Relaxed structures from a DFT study of the reaction SiCl2(g) + Cl* → SiCl3* (insertion in a surface bond) at a surface Ge atom on Cl-covered Ge(111)

They can include metastable forms and reference structures, such as a clean host or a free molecule. Learned potentials proposed many of the starting structures, and made any amorphous part.

A slab (Cl11Ge72H9Si), relaxed in r2SCAN+rVV10 with the first 27 atoms held:
93
Lattice="12.0007 0 0 -6.0004 10.3929 0 0 0 30" pbc="T T F"
H 0 0 6
H 4 0 6
H 8.001 0 6
H -2 3.464 6
H 2 3.464 6
H 6 3.464 6
H -4 6.929 6
H 0 6.929 6
H 4 6.929 6
Ge 0 0 7.54
Ge 4 0 7.54
Ge 8.001 0 7.54
Ge -2 3.464 7.54
Ge 2 3.464 7.54
Ge 6 3.464 7.54
Ge -4 6.929 7.54
Ge 0 6.929 7.54
Ge 4 6.929 7.54
Ge 0 2.309 8.357
Ge 4 2.309 8.357
Ge 8.001 2.309 8.357
Ge -2 5.774 8.357
Ge 2 5.774 8.357
Ge 6 5.774 8.357
Ge -4 9.238 8.357
Ge 0 9.238 8.357
Ge 4 9.238 8.357
Ge 0.004 2.307 10.794
Ge 4.004 2.307 10.794
Ge 8.004 2.307 10.794
Ge -1.997 5.772 10.794
Ge 2.004 5.772 10.794
Ge 6.004 5.772 10.793
Ge -3.996 9.236 10.793
Ge 0.004 9.236 10.794
Ge 4.004 9.236 10.793
Ge 2.006 1.151 11.61
Ge 6.006 1.152 11.611
Ge 10.006 1.151 11.61
Ge 0.005 4.616 11.608
Ge 4.006 4.616 11.609
Ge 8.006 4.616 11.61
Ge -1.995 8.081 11.61
Ge 2.006 8.081 11.609
Ge 6.007 8.081 11.608
Ge 2.01 1.149 14.055
Ge 6.009 1.15 14.057
Ge 10.009 1.149 14.056
Ge 0.009 4.614 14.053
Ge 4.01 4.614 14.054
Ge 8.008 4.613 14.055
Ge -1.992 8.079 14.055
Ge 2.01 8.079 14.054
Ge 6.011 8.08 14.053
Ge -1.99 3.458 14.873
Ge 2.011 3.458 14.872
Ge 6.01 3.458 14.879
Ge -3.99 6.922 14.875
Ge 0.01 6.923 14.871
Ge 4.013 6.924 14.872
Ge -5.989 10.387 14.877
Ge -1.989 10.387 14.88
Ge 2.01 10.387 14.879
Ge -1.989 3.455 17.322
Ge 2.015 3.457 17.32
Ge 6.012 3.455 17.329
Ge -3.99 6.92 17.325
Ge 0.012 6.923 17.318
Ge 4.016 6.923 17.32
Ge -5.987 10.384 17.328
Ge -1.987 10.385 17.331
Ge 2.011 10.384 17.329
Ge 0.016 2.303 18.096
Ge 4.012 2.301 18.11
Ge 8.015 2.3 18.105
Ge -1.985 5.764 18.094
Ge 2.016 5.767 18.087
Ge 6.013 5.764 18.105
Ge -3.986 9.228 18.105
Ge 0.013 9.227 18.109
Ge 4.014 9.229 18.105
Cl 2.031 5.773 20.243
Cl 0.021 2.309 20.257
Cl 3.995 2.31 20.263
Cl 8.027 2.303 20.259
Cl -1.974 5.768 20.253
Cl 6.013 5.762 20.259
Cl -3.982 9.215 20.259
Cl 0.018 9.202 20.262
Cl 4.019 9.225 20.259
Si -0.063 4.507 23.078
Cl 1.912 3.888 23.322
Cl 0.124 6.574 23.275
